Relaxed structures from a DFT study of a vacancy on an outer site of N in free-standing monolayer MoSi2N4

They can include metastable forms and reference structures, such as a clean host or a free molecule. Learned potentials proposed many of the starting structures, and made any amorphous part.

A slab (Mo36N143Si72, charge -2, net moment 3 μB), relaxed in r2SCAN+rVV10:
251
Lattice="17.3378 0 0 -8.6689 15.015 0 0 0 23" pbc="T T F"
N 1.445 0.834 8.009
N 4.335 0.833 8.011
N 7.223 0.834 8.015
N 10.114 0.834 8.015
N 13.004 0.834 8.015
N 15.892 0.833 8.011
N 0 3.338 8.011
N 2.889 3.338 8.011
N 5.778 3.336 8.015
N 8.668 3.336 8.013
N 11.559 3.336 8.013
N 14.449 3.336 8.015
N -1.445 5.838 8.015
N 1.445 5.84 8.014
N 4.334 5.839 8.015
N 7.223 5.839 8.013
N 10.114 5.839 8.011
N 13.004 5.839 8.013
N -2.889 8.342 8.014
N 0 8.341 8.016
N 2.889 8.341 8.016
N 5.779 8.342 8.014
N 8.669 8.342 8.013
N 11.558 8.342 8.012
N -4.334 10.844 8.015
N -1.445 10.844 8.016
N 1.445 10.844 8.016
N 4.334 10.844 8.016
N 7.224 10.844 8.015
N 10.114 10.845 8.014
N -5.778 13.346 8.011
N -2.889 13.346 8.013
N 0 13.347 8.016
N 2.889 13.347 8.016
N 5.778 13.346 8.013
N 8.668 13.346 8.011
Si 0 1.668 8.522
Si 2.889 1.668 8.522
Si 5.778 1.668 8.528
Si 8.668 1.668 8.526
Si 11.559 1.668 8.526
Si 14.45 1.668 8.528
Si -1.444 4.17 8.528
Si 1.445 4.171 8.525
Si 4.333 4.17 8.528
Si 7.223 4.17 8.525
Si 10.114 4.17 8.523
Si 13.004 4.17 8.525
Si -2.889 6.673 8.525
Si 0 6.672 8.527
Si 2.889 6.672 8.527
Si 5.779 6.673 8.525
Si 8.668 6.673 8.523
Si 11.559 6.673 8.523
Si -4.335 9.176 8.525
Si -1.445 9.176 8.526
Si 1.445 9.175 8.527
Si 4.334 9.176 8.526
Si 7.224 9.176 8.525
Si 10.114 9.177 8.524
Si -5.78 11.68 8.527
Si -2.89 11.679 8.527
Si 0 11.678 8.527
Si 2.89 11.678 8.527
Si 5.779 11.679 8.527
Si 8.669 11.68 8.527
Si -7.224 14.181 8.522
Si -4.335 14.181 8.525
Si -1.446 14.181 8.527
Si 1.445 14.181 8.527
Si 4.335 14.181 8.527
Si 7.224 14.181 8.525
N -0.003 1.669 10.246
N 2.892 1.669 10.246
N 10.114 4.172 10.25
N 8.667 6.672 10.25
N 11.56 6.672 10.25
N -7.224 14.18 10.246
N 5.777 1.67 10.255
N 8.666 1.667 10.253
N 11.561 1.667 10.252
N 14.451 1.67 10.255
N -1.442 4.167 10.255
N 1.445 4.175 10.251
N 4.331 4.168 10.255
N 7.224 4.169 10.251
N 13.003 4.169 10.251
N -2.889 6.674 10.252
N -0.001 6.671 10.254
N 2.89 6.671 10.255
N 5.778 6.674 10.252
N -4.336 9.176 10.252
N -1.443 9.175 10.254
N 1.445 9.177 10.254
N 4.332 9.175 10.254
N 7.225 9.176 10.252
N 10.114 9.178 10.251
N -5.779 11.68 10.254
N -2.89 11.681 10.254
N -0.002 11.678 10.254
N 2.891 11.677 10.254
N 5.78 11.681 10.254
N 8.669 11.68 10.254
N -4.333 14.179 10.251
N -1.445 14.18 10.254
N 1.445 14.182 10.254
N 4.334 14.18 10.254
N 7.223 14.178 10.251
Mo 0.002 0.001 11.487
Mo 2.888 0.001 11.487
Mo 5.776 0.001 11.5
Mo 8.668 0 11.497
Mo 11.56 0 11.497
Mo 14.451 0 11.5
Mo -1.44 2.499 11.501
Mo 1.445 2.5 11.487
Mo 4.329 2.499 11.501
Mo 7.222 2.502 11.496
Mo 10.114 2.502 11.494
Mo 13.005 2.502 11.496
Mo -2.889 5.003 11.496
Mo 0.001 5.002 11.5
Mo 2.888 5.002 11.5
Mo 5.778 5.003 11.496
Mo 8.669 5.004 11.493
Mo 11.559 5.004 11.493
Mo -4.334 7.507 11.494
Mo -1.445 7.506 11.497
Mo 1.445 7.506 11.498
Mo 4.334 7.506 11.497
Mo 7.224 7.507 11.494
Mo 10.114 7.508 11.493
Mo -5.78 10.012 11.496
Mo -2.89 10.011 11.497
Mo 0 10.01 11.497
Mo 2.89 10.01 11.497
Mo 5.78 10.011 11.497
Mo 8.669 10.012 11.496
Mo -7.224 12.518 11.501
Mo -4.337 12.515 11.5
Mo -1.446 12.513 11.498
Mo 1.445 12.513 11.497
Mo 4.336 12.513 11.498
Mo 7.226 12.515 11.5
N 0.014 1.659 12.734
N 2.876 1.659 12.734
N 5.779 1.671 12.743
N 8.668 1.668 12.738
N 11.559 1.668 12.738
N 14.448 1.671 12.743
N -1.445 4.169 12.743
N 1.445 4.164 12.743
N 4.335 4.169 12.742
N 7.227 4.171 12.737
N 10.114 4.173 12.736
N 13 4.171 12.737
N -2.891 6.675 12.738
N -0.002 6.671 12.74
N 2.891 6.671 12.74
N 5.781 6.675 12.738
N 8.668 6.672 12.735
N 11.559 6.672 12.735
N -4.337 9.174 12.737
N -1.444 9.174 12.74
N 1.445 9.177 12.74
N 4.333 9.175 12.74
N 7.226 9.173 12.737
N 10.114 9.175 12.737
N -5.78 11.676 12.742
N -2.891 11.68 12.74
N -0.002 11.678 12.74
N 2.891 11.677 12.74
N 5.781 11.68 12.74
N 8.669 11.676 12.742
N -7.224 14.198 12.733
N -4.343 14.184 12.742
N -1.445 14.18 12.741
N 1.445 14.183 12.74
N 4.334 14.181 12.741
N 7.232 14.184 12.742
Si 0.106 1.607 14.491
Si 2.784 1.607 14.491
Si 5.767 1.67 14.478
Si 8.667 1.667 14.468
Si 11.56 1.667 14.468
Si 14.46 1.67 14.478
Si 1.445 4.133 14.486
Si -1.44 4.159 14.478
Si 4.33 4.159 14.478
Si 7.223 4.17 14.468
Si 10.114 4.17 14.466
Si 13.004 4.17 14.468
Si -2.888 6.672 14.468
Si 0.002 6.662 14.472
Si 2.887 6.662 14.472
Si 5.778 6.672 14.468
Si 8.668 6.673 14.465
Si 11.559 6.673 14.465
Si -4.335 9.177 14.467
Si -1.445 9.175 14.47
Si 1.445 9.173 14.47
Si 4.335 9.175 14.47
Si 7.224 9.177 14.467
Si 10.114 9.176 14.467
Si -5.787 11.687 14.477
Si -2.898 11.685 14.472
Si -0.003 11.679 14.47
Si 2.892 11.679 14.47
Si 5.787 11.686 14.472
Si 8.676 11.687 14.477
Si -4.367 14.199 14.486
Si -1.455 14.183 14.472
Si 1.445 14.181 14.47
Si 4.345 14.184 14.473
Si 7.256 14.199 14.486
Si -7.224 14.303 14.491
N 4.342 0.846 14.991
N 7.227 0.837 14.975
N 10.114 0.835 14.975
N 13 0.837 14.976
N 15.885 0.847 14.991
N -0.015 3.337 14.991
N 2.905 3.336 14.991
N 5.787 3.341 14.978
N 8.671 3.337 14.974
N 11.557 3.337 14.974
N 14.44 3.341 14.978
N -1.449 5.84 14.975
N 1.445 5.828 14.974
N 4.339 5.84 14.975
N 7.226 5.84 14.973
N 10.114 5.839 14.972
N 13.002 5.84 14.973
N -2.891 8.341 14.975
N 0 8.338 14.976
N 2.889 8.338 14.976
N 5.78 8.341 14.975
N 8.669 8.339 14.973
N 11.558 8.339 14.973
N -4.336 10.84 14.975
N -1.448 10.845 14.976
N 1.445 10.844 14.976
N 4.337 10.845 14.976
N 7.225 10.84 14.975
N 10.114 10.835 14.977
N -5.787 13.332 14.99
N -0.002 13.348 14.976
N 2.892 13.348 14.976
N 8.676 13.333 14.99
N -2.899 13.351 14.973
N 5.788 13.352 14.974

A slab (Mo36N143Si72, charge +1), relaxed in HSE06:
251
Lattice="17.2989 0 0 -8.6494 14.9813 0 0 0 23" pbc="T T F"
N 1.441 0.832 8.031
N 4.327 0.832 8.035
N 7.209 0.832 8.046
N 10.09 0.833 8.048
N 12.972 0.833 8.046
N 15.854 0.832 8.035
N -0.002 3.331 8.035
N 2.884 3.331 8.035
N 5.767 3.33 8.045
N 8.649 3.33 8.05
N 11.532 3.33 8.05
N 14.414 3.33 8.045
N -1.443 5.827 8.046
N 1.441 5.829 8.04
N 4.325 5.827 8.046
N 7.208 5.826 8.05
N 12.973 5.826 8.05
N -2.884 8.322 8.048
N -0.001 8.323 8.045
N 2.883 8.323 8.045
N 5.766 8.322 8.048
N 8.649 8.322 8.05
N 11.532 8.322 8.05
N -4.325 10.818 8.046
N -1.442 10.819 8.045
N 1.441 10.82 8.045
N 4.324 10.819 8.045
N 7.207 10.818 8.046
N 10.091 10.818 8.045
N -5.765 13.314 8.035
N -2.881 13.315 8.04
N 0 13.316 8.045
N 2.882 13.316 8.045
N 5.763 13.315 8.04
N 8.647 13.314 8.035
N 10.09 5.826 8.051
Si -0.002 1.665 8.516
Si 2.884 1.665 8.516
Si 5.767 1.665 8.531
Si 8.65 1.665 8.538
Si 11.531 1.665 8.538
Si 14.413 1.665 8.531
Si -1.444 4.163 8.531
Si 1.441 4.164 8.522
Si 4.326 4.162 8.531
Si 7.208 4.162 8.539
Si 10.09 4.162 8.541
Si 12.972 4.162 8.539
Si -2.885 6.658 8.538
Si -0.001 6.66 8.533
Si 2.883 6.66 8.533
Si 5.767 6.658 8.538
Si 8.649 6.658 8.541
Si 11.532 6.658 8.541
Si -4.326 9.154 8.538
Si -1.442 9.155 8.536
Si 1.441 9.156 8.535
Si 4.324 9.155 8.536
Si 7.208 9.154 8.538
Si 10.091 9.154 8.539
Si -5.766 11.65 8.531
Si 8.648 11.65 8.531
Si -2.882 11.651 8.533
Si 0 11.652 8.535
Si 2.882 11.652 8.535
Si 5.764 11.651 8.533
Si -7.208 14.147 8.516
Si -4.323 14.147 8.522
Si -1.44 14.148 8.533
Si 1.441 14.149 8.536
Si 4.322 14.148 8.533
Si 7.205 14.147 8.522
N -0.005 1.667 10.255
N 2.886 1.666 10.256
N 5.765 1.667 10.271
N 8.648 1.666 10.276
N 11.532 1.666 10.276
N 14.415 1.667 10.271
N -1.444 4.16 10.271
N 1.441 4.164 10.261
N 4.326 4.16 10.271
N 7.207 4.161 10.278
N 10.09 4.162 10.279
N 12.974 4.161 10.278
N -2.885 6.657 10.276
N -0.001 6.658 10.271
N 2.883 6.658 10.271
N 5.767 6.657 10.276
N 8.649 6.658 10.279
N 11.532 6.658 10.279
N -4.327 9.155 10.276
N -1.443 9.155 10.274
N 1.441 9.155 10.272
N 4.325 9.154 10.274
N 7.209 9.154 10.276
N 10.091 9.155 10.278
N -5.769 11.651 10.271
N -2.884 11.651 10.271
N -0.001 11.652 10.272
N 2.883 11.652 10.272
N 5.766 11.651 10.271
N 8.651 11.65 10.271
N -7.208 14.144 10.255
N -4.322 14.147 10.261
N -1.442 14.149 10.271
N 1.441 14.15 10.274
N 4.324 14.149 10.271
N 7.204 14.147 10.261
Mo 5.766 0 11.499
Mo 8.649 0 11.504
Mo 11.532 0 11.504
Mo 14.415 0 11.498
Mo -1.443 2.497 11.498
Mo 1.441 2.499 11.478
Mo 4.324 2.497 11.498
Mo 7.206 2.496 11.507
Mo 10.09 2.497 11.508
Mo 12.974 2.496 11.507
Mo -2.883 4.993 11.507
Mo -0.001 4.993 11.499
Mo 2.883 4.993 11.499
Mo 5.765 4.993 11.507
Mo 8.648 4.993 11.51
Mo 11.532 4.993 11.51
Mo -4.325 7.49 11.508
Mo -1.442 7.49 11.504
Mo 1.441 7.49 11.502
Mo 4.324 7.49 11.504
Mo 7.207 7.49 11.508
Mo 10.09 7.491 11.51
Mo -5.767 9.988 11.507
Mo -2.884 9.987 11.504
Mo -0.001 9.987 11.503
Mo 2.883 9.987 11.503
Mo 5.766 9.987 11.504
Mo 8.649 9.988 11.507
Mo -7.208 12.484 11.498
Mo -4.326 12.484 11.499
Mo -1.442 12.484 11.502
Mo 1.441 12.484 11.503
Mo 4.324 12.484 11.502
Mo 7.208 12.484 11.498
Mo -5.764 14.98 11.478
Mo 8.646 14.98 11.478
N 0.028 1.648 12.716
N 2.854 1.648 12.716
N 5.758 1.662 12.736
N 8.647 1.663 12.738
N 11.534 1.663 12.738
N 14.423 1.662 12.736
N -1.436 4.156 12.736
N 1.441 4.154 12.724
N 4.318 4.156 12.736
N 7.204 4.159 12.74
N 10.09 4.16 12.741
N 12.976 4.16 12.74
N -2.882 6.657 12.738
N 0 6.655 12.733
N 2.882 6.655 12.733
N 5.764 6.657 12.738
N 8.648 6.658 12.741
N 11.533 6.658 12.741
N -4.325 9.157 12.738
N -1.442 9.155 12.735
N 1.441 9.154 12.733
N 4.324 9.155 12.735
N 7.207 9.157 12.738
N 10.09 9.158 12.74
N -5.769 11.66 12.736
N -2.886 11.654 12.733
N -0.001 11.652 12.733
N 2.883 11.652 12.733
N 5.768 11.654 12.732
N 8.651 11.659 12.736
N -1.445 14.15 12.733
N 1.441 14.149 12.735
N 4.327 14.149 12.732
N -7.208 14.182 12.716
N -4.332 14.152 12.724
N 7.214 14.152 12.723
Si -0.022 1.678 14.411
Si 2.902 1.676 14.412
Si -7.207 14.123 14.411
Si 5.768 1.668 14.469
Si 8.649 1.664 14.474
Si 11.532 1.664 14.474
Si 14.412 1.668 14.469
Si -1.447 4.162 14.47
Si 1.441 4.165 14.452
Si 4.329 4.161 14.469
Si 7.209 4.162 14.475
Si 10.09 4.161 14.477
Si 12.972 4.162 14.475
Si -2.884 6.658 14.474
Si 0 6.659 14.467
Si 2.882 6.659 14.467
Si 5.766 6.658 14.474
Si 8.649 6.658 14.477
Si 11.532 6.658 14.477
Si -4.325 9.155 14.474
Si -1.442 9.155 14.47
Si 1.441 9.155 14.469
Si 4.324 9.155 14.47
Si 7.207 9.155 14.474
Si 10.09 9.153 14.475
Si -5.769 11.647 14.47
Si 8.651 11.647 14.469
Si -2.883 11.652 14.467
Si 0 11.652 14.469
Si 2.882 11.652 14.469
Si 5.765 11.651 14.467
Si -4.322 14.147 14.452
Si -1.442 14.148 14.467
Si 1.441 14.148 14.47
Si 4.324 14.148 14.467
Si 7.204 14.147 14.452
N 4.3 0.829 14.962
N 7.2 0.831 14.965
N 10.09 0.831 14.966
N 12.98 0.831 14.965
N 15.88 0.83 14.962
N 0.013 3.31 14.962
N 2.868 3.309 14.962
N 5.761 3.326 14.969
N 8.647 3.328 14.969
N 11.533 3.328 14.969
N 14.419 3.327 14.969
N -1.438 5.82 14.965
N 1.441 5.818 14.958
N 4.32 5.82 14.965
N 7.205 5.825 14.969
N 10.09 5.826 14.969
N 12.975 5.825 14.969
N -2.883 8.323 14.966
N 0 8.321 14.962
N 2.882 8.321 14.962
N 5.765 8.323 14.966
N 8.648 8.324 14.969
N 11.532 8.324 14.969
N -4.328 10.826 14.965
N -1.444 10.821 14.962
N 1.441 10.82 14.962
N 4.326 10.821 14.962
N 7.21 10.825 14.965
N 10.09 10.824 14.969
N -5.776 13.337 14.962
N -2.89 13.32 14.958
N -0.003 13.317 14.962
N 2.885 13.317 14.962
N 5.772 13.32 14.957
N 8.659 13.338 14.962

A slab (Mo36N143Si72, net moment 1 μB), relaxed in HSE06:
251
Lattice="17.2989 0 0 -8.6494 14.9813 0 0 0 23" pbc="T T F"
N 1.442 0.833 8.026
N 4.328 0.832 8.029
N 7.21 0.831 8.032
N 10.091 0.831 8.032
N 12.972 0.831 8.032
N 15.854 0.832 8.029
N -0.001 3.332 8.028
N 2.885 3.332 8.028
N 5.768 3.331 8.033
N 8.65 3.331 8.035
N 11.532 3.331 8.035
N 14.414 3.331 8.034
N -1.444 5.828 8.038
N 1.442 5.827 8.035
N 4.327 5.828 8.038
N 7.21 5.829 8.039
N 10.091 5.83 8.039
N 12.972 5.829 8.039
N -2.885 8.325 8.042
N -0.001 8.322 8.039
N 2.884 8.322 8.039
N 5.769 8.325 8.042
N 8.651 8.327 8.044
N 11.531 8.327 8.044
N -4.326 10.822 8.044
N -1.442 10.818 8.039
N 1.442 10.817 8.038
N 4.325 10.818 8.039
N 7.209 10.822 8.044
N 10.091 10.823 8.045
N -5.765 13.317 8.035
N -2.881 13.315 8.034
N 0.001 13.314 8.035
N 2.882 13.314 8.035
N 5.764 13.315 8.034
N 8.648 13.317 8.035
Si -0.002 1.665 8.521
Si 2.885 1.665 8.521
Si 5.769 1.665 8.528
Si 8.651 1.665 8.529
Si 11.531 1.665 8.529
Si 14.413 1.665 8.528
Si -1.443 4.162 8.53
Si 1.442 4.162 8.526
Si 4.326 4.162 8.53
Si 7.209 4.164 8.533
Si 10.091 4.164 8.533
Si 12.973 4.164 8.533
Si -2.885 6.66 8.538
Si -0.001 6.658 8.535
Si 2.884 6.658 8.535
Si 5.768 6.66 8.538
Si 8.65 6.662 8.538
Si 11.532 6.662 8.538
Si -4.326 9.158 8.542
Si -1.442 9.155 8.538
Si 1.442 9.153 8.536
Si 4.325 9.155 8.538
Si 7.209 9.158 8.542
Si 10.091 9.16 8.543
Si -5.767 11.655 8.541
Si -2.883 11.652 8.537
Si 0 11.65 8.534
Si 2.883 11.65 8.534
Si 5.766 11.652 8.537
Si 8.65 11.655 8.541
Si -4.322 14.149 8.528
Si -1.44 14.148 8.531
Si 1.442 14.147 8.531
Si 4.323 14.148 8.531
Si 7.205 14.149 8.528
Si -7.208 14.15 8.527
N -0.005 1.667 10.254
N 2.888 1.667 10.254
N 5.772 1.666 10.262
N 8.652 1.666 10.263
N 11.53 1.666 10.263
N 14.41 1.666 10.262
N -1.444 4.16 10.265
N 1.442 4.158 10.261
N 4.327 4.16 10.265
N 7.209 4.166 10.267
N 10.091 4.168 10.267
N 12.973 4.166 10.267
N -2.884 6.659 10.272
N 0 6.653 10.269
N 2.883 6.653 10.269
N 5.767 6.659 10.272
N 8.65 6.666 10.273
N 11.532 6.666 10.273
N -4.327 9.16 10.276
N -1.442 9.152 10.272
N 1.442 9.15 10.27
N 4.325 9.152 10.272
N 7.21 9.16 10.276
N 10.091 9.164 10.278
N 0.001 11.648 10.269
N 2.882 11.648 10.269
N -5.769 11.66 10.277
N -2.883 11.651 10.271
N 5.766 11.651 10.271
N 8.652 11.66 10.277
N -4.318 14.147 10.262
N -1.438 14.147 10.265
N 1.442 14.147 10.265
N 4.321 14.147 10.265
N 7.201 14.147 10.262
N -7.208 14.152 10.261
Mo 2.888 0.004 11.481
Mo 5.771 0.001 11.495
Mo 8.651 0 11.496
Mo 11.53 0 11.496
Mo 14.41 0 11.495
Mo 17.294 0.004 11.481
Mo 1.442 2.493 11.484
Mo 4.33 2.496 11.491
Mo 7.213 2.5 11.493
Mo 10.091 2.501 11.493
Mo 12.969 2.5 11.493
Mo 15.852 2.496 11.491
Mo -2.883 4.993 11.501
Mo 0 4.986 11.498
Mo 2.883 4.986 11.498
Mo 5.766 4.993 11.501
Mo 8.65 4.999 11.499
Mo 11.532 4.999 11.499
Mo -4.324 7.494 11.505
Mo -1.441 7.487 11.502
Mo 1.442 7.484 11.5
Mo 4.324 7.487 11.502
Mo 7.208 7.494 11.505
Mo 10.091 7.499 11.506
Mo -5.767 9.997 11.51
Mo -2.882 9.988 11.503
Mo 0.001 9.983 11.501
Mo 2.882 9.983 11.501
Mo 5.765 9.987 11.503
Mo 8.65 9.997 11.51
Mo -7.208 12.5 11.51
Mo -4.323 12.488 11.502
Mo -1.44 12.483 11.499
Mo 1.442 12.482 11.499
Mo 4.323 12.483 11.499
Mo 7.206 12.488 11.502
N 0.001 1.652 12.712
N 2.882 1.652 12.711
N 5.778 1.667 12.723
N 8.654 1.668 12.724
N 11.528 1.668 12.724
N 14.404 1.667 12.723
N 1.442 4.143 12.724
N -1.44 4.151 12.731
N 4.323 4.151 12.731
N 7.211 4.163 12.728
N 10.091 4.166 12.728
N 12.971 4.163 12.728
N 0.002 6.647 12.731
N 2.881 6.647 12.731
N -2.881 6.655 12.734
N 5.764 6.655 12.734
N 8.649 6.663 12.735
N 11.533 6.663 12.735
N 1.442 9.148 12.731
N -4.323 9.16 12.737
N -1.439 9.15 12.733
N 4.322 9.15 12.733
N 7.207 9.16 12.737
N 10.091 9.165 12.74
N 0.001 11.648 12.73
N 2.882 11.648 12.73
N -5.767 11.669 12.741
N -2.88 11.652 12.731
N 5.763 11.652 12.731
N 8.65 11.669 12.741
N -1.438 14.149 12.728
N 1.442 14.148 12.728
N 4.321 14.149 12.728
N -7.208 14.201 12.726
N -4.321 14.156 12.727
N 7.204 14.155 12.727
Si -0.059 1.565 14.436
Si 2.943 1.565 14.436
Si 5.811 1.666 14.457
Si 8.662 1.665 14.458
Si 11.52 1.665 14.458
Si 14.371 1.666 14.457
Si -1.438 4.127 14.466
Si 1.442 4.099 14.458
Si 4.322 4.127 14.466
Si 7.214 4.166 14.463
Si 10.091 4.168 14.462
Si 12.968 4.166 14.463
Si -2.88 6.649 14.469
Si 0.004 6.629 14.466
Si 2.879 6.629 14.466
Si 5.763 6.649 14.469
Si 8.65 6.667 14.469
Si 11.532 6.667 14.47
Si -1.439 9.142 14.467
Si 1.442 9.137 14.466
Si 4.322 9.142 14.467
Si -4.327 9.165 14.473
Si 7.21 9.165 14.473
Si 10.091 9.173 14.475
Si -2.882 11.648 14.466
Si 0.001 11.641 14.465
Si 2.882 11.641 14.465
Si 5.764 11.648 14.466
Si -5.779 11.692 14.479
Si 8.662 11.692 14.479
Si -4.317 14.148 14.467
Si -1.435 14.143 14.463
Si 1.441 14.142 14.463
Si 4.317 14.143 14.463
Si 7.2 14.148 14.467
Si -7.208 14.33 14.459
N 4.408 0.821 14.973
N 7.237 0.826 14.958
N 10.091 0.827 14.958
N 12.945 0.826 14.958
N 15.774 0.821 14.972
N 0.004 3.252 14.954
N 2.88 3.252 14.954
N 5.78 3.325 14.96
N 8.654 3.33 14.957
N 11.528 3.33 14.957
N 14.402 3.325 14.96
N -1.438 5.798 14.962
N 1.442 5.777 14.956
N 4.322 5.799 14.962
N 7.211 5.828 14.964
N 10.091 5.832 14.964
N 12.971 5.828 14.964
N -2.884 8.318 14.965
N 0.002 8.299 14.961
N 2.881 8.299 14.961
N 5.767 8.318 14.965
N 8.651 8.332 14.969
N 11.531 8.332 14.969
N -4.333 10.835 14.965
N -1.44 10.809 14.962
N 1.441 10.804 14.961
N 4.323 10.808 14.962
N 7.216 10.835 14.965
N 10.091 10.84 14.974
N -2.876 13.309 14.959
N 0.003 13.306 14.96
N 2.88 13.306 14.96
N 5.758 13.309 14.959
N -5.788 13.371 14.968
N 8.67 13.37 14.968
